Relaxed structures: LaNiRuGe2

One point defect at a time was put into LaNiRuGe2: Ge-on-Ni antisite; Ni-on-Ru antisite; La-on-Ru antisite. The perfect cell has 25 atoms. Its lattice was held, and the atoms relaxed.

A neutral Ge-on-Ni antisite in LaNiRuGe2 (I-4m2), 25-atom cell, relaxed in r2SCAN:
{"group": "I-4", "cell": {"a": 9.164, "c": 10.775}, "sites": [["Ge", "2a", 0, 0, 0], ["Ge", "4f", 0, 0.5, 0.1091], ["Ge", "8g", 0.1006, 0.7946, 0.6128], ["Ge", "8g", 0.1074, 0.7865, 0.8635], ["La", "2d", 0, 0.5, 0.75], ["La", "8g", 0.0944, 0.7963, 0.2548], ["Ni", "8g", 0.1047, 0.2997, 0.501], ["Ru", "2b", 0, 0, 0.5], ["Ru", "8g", 0.0932, 0.2872, 0.0009]]}

A neutral Ge-on-Ni antisite in LaNiRuGe2 (I-4m2), 25-atom cell, relaxed in PBEsol:
{"group": "I-4", "cell": {"a": 9.093, "c": 10.648}, "sites": [["Ge", "2a", 0, 0, 0], ["Ge", "4f", 0, 0.5, 0.1137], ["Ge", "8g", 0.1006, 0.793, 0.6134], ["Ge", "8g", 0.1072, 0.7857, 0.8608], ["La", "2d", 0, 0.5, 0.75], ["La", "8g", 0.0942, 0.7975, 0.2553], ["Ni", "8g", 0.1049, 0.3004, 0.4999], ["Ru", "2b", 0, 0, 0.5], ["Ru", "8g", 0.092, 0.286, 0.0023]]}

A neutral Ge-on-Ni antisite in LaNiRuGe2 (I-4m2), 25-atom cell, relaxed in r2SCAN+rVV10:
{"group": "I-4", "cell": {"a": 9.139, "c": 10.709}, "sites": [["Ge", "2a", 0, 0, 0], ["Ge", "4f", 0, 0.5, 0.1109], ["Ge", "8g", 0.1006, 0.7946, 0.6135], ["Ge", "8g", 0.1072, 0.7865, 0.8632], ["La", "2d", 0, 0.5, 0.75], ["La", "8g", 0.0946, 0.7967, 0.2547], ["Ni", "8g", 0.1044, 0.2999, 0.5006], ["Ru", "2b", 0, 0, 0.5], ["Ru", "8g", 0.0934, 0.2876, 0.0012]]}

A neutral Ni-on-Ru antisite in LaNiRuGe2 (I-4m2), 25-atom cell, relaxed in r2SCAN:
{"group": "I-4", "cell": {"a": 9.164, "c": 10.775}, "sites": [["Ge", "4e", 0, 0, 0.3677], ["Ge", "8g", 0.0976, 0.3003, 0.1307], ["Ge", "8g", 0.0979, 0.3056, 0.8629], ["La", "2a", 0, 0, 0], ["La", "8g", 0.1012, 0.2995, 0.5008], ["Ni", "2c", 0, 0.5, 0.25], ["Ni", "2d", 0, 0.5, 0.75], ["Ni", "8g", 0.1006, 0.8048, 0.7508], ["Ru", "8g", 0.1035, 0.7991, 0.2499]]}

A neutral Ni-on-Ru antisite in LaNiRuGe2 (I-4m2), 25-atom cell, relaxed in PBEsol:
{"group": "I-4", "cell": {"a": 9.093, "c": 10.648}, "sites": [["Ge", "4e", 0, 0, 0.3702], ["Ge", "8g", 0.0978, 0.3059, 0.8653], ["Ge", "8g", 0.0978, 0.3009, 0.1278], ["La", "2a", 0, 0, 0], ["La", "8g", 0.1014, 0.2992, 0.5007], ["Ni", "2c", 0, 0.5, 0.25], ["Ni", "2d", 0, 0.5, 0.75], ["Ni", "8g", 0.1007, 0.8047, 0.751], ["Ru", "8g", 0.1032, 0.7991, 0.2495]]}

A neutral Ni-on-Ru antisite in LaNiRuGe2 (I-4m2), 25-atom cell, relaxed in r2SCAN+rVV10:
{"group": "I-4", "cell": {"a": 9.139, "c": 10.709}, "sites": [["Ge", "4e", 0, 0, 0.3684], ["Ge", "8g", 0.0977, 0.3005, 0.1298], ["Ge", "8g", 0.0979, 0.3057, 0.8637], ["La", "2a", 0, 0, 0], ["La", "8g", 0.1012, 0.2994, 0.5008], ["Ni", "2c", 0, 0.5, 0.25], ["Ni", "2d", 0, 0.5, 0.75], ["Ni", "8g", 0.1007, 0.8047, 0.7509], ["Ru", "8g", 0.1034, 0.7991, 0.2498]]}

A neutral La-on-Ru antisite in LaNiRuGe2 (I-4m2), 25-atom cell, relaxed in r2SCAN:
{"group": "I-4", "cell": {"a": 9.164, "c": 10.775}, "sites": [["Ge", "4e", 0, 0, 0.3661], ["Ge", "8g", 0.0975, 0.2907, 0.1398], ["Ge", "8g", 0.1083, 0.2795, 0.8976], ["La", "2a", 0, 0, 0], ["La", "2d", 0, 0.5, 0.75], ["La", "8g", 0.093, 0.2977, 0.4913], ["Ni", "2c", 0, 0.5, 0.25], ["Ni", "8g", 0.0979, 0.8015, 0.7433], ["Ru", "8g", 0.111, 0.8023, 0.2538]]}

A neutral La-on-Ru antisite in LaNiRuGe2 (I-4m2), 25-atom cell, relaxed in PBEsol:
{"group": "I-4", "cell": {"a": 9.093, "c": 10.648}, "sites": [["Ge", "4e", 0, 0, 0.3706], ["Ge", "8g", 0.0966, 0.29, 0.1383], ["Ge", "8g", 0.1084, 0.2793, 0.8978], ["La", "2a", 0, 0, 0], ["La", "2d", 0, 0.5, 0.75], ["La", "8g", 0.093, 0.2992, 0.492], ["Ni", "2c", 0, 0.5, 0.25], ["Ni", "8g", 0.0971, 0.8009, 0.7429], ["Ru", "8g", 0.1111, 0.8028, 0.2552]]}

A neutral La-on-Ru antisite in LaNiRuGe2 (I-4m2), 25-atom cell, relaxed in r2SCAN+rVV10:
{"group": "I-4", "cell": {"a": 9.139, "c": 10.709}, "sites": [["Ge", "4f", 0, 0.5, 0.1174], ["Ge", "8g", 0.0974, 0.7906, 0.8893], ["Ge", "8g", 0.1083, 0.7795, 0.6478], ["La", "2b", 0, 0, 0.5], ["La", "2d", 0, 0.5, 0.75], ["La", "8g", 0.0931, 0.7982, 0.2417], ["Ni", "2a", 0, 0, 0], ["Ni", "8g", 0.0977, 0.3015, 0.4932], ["Ru", "8g", 0.1109, 0.3025, 0.0042]]}
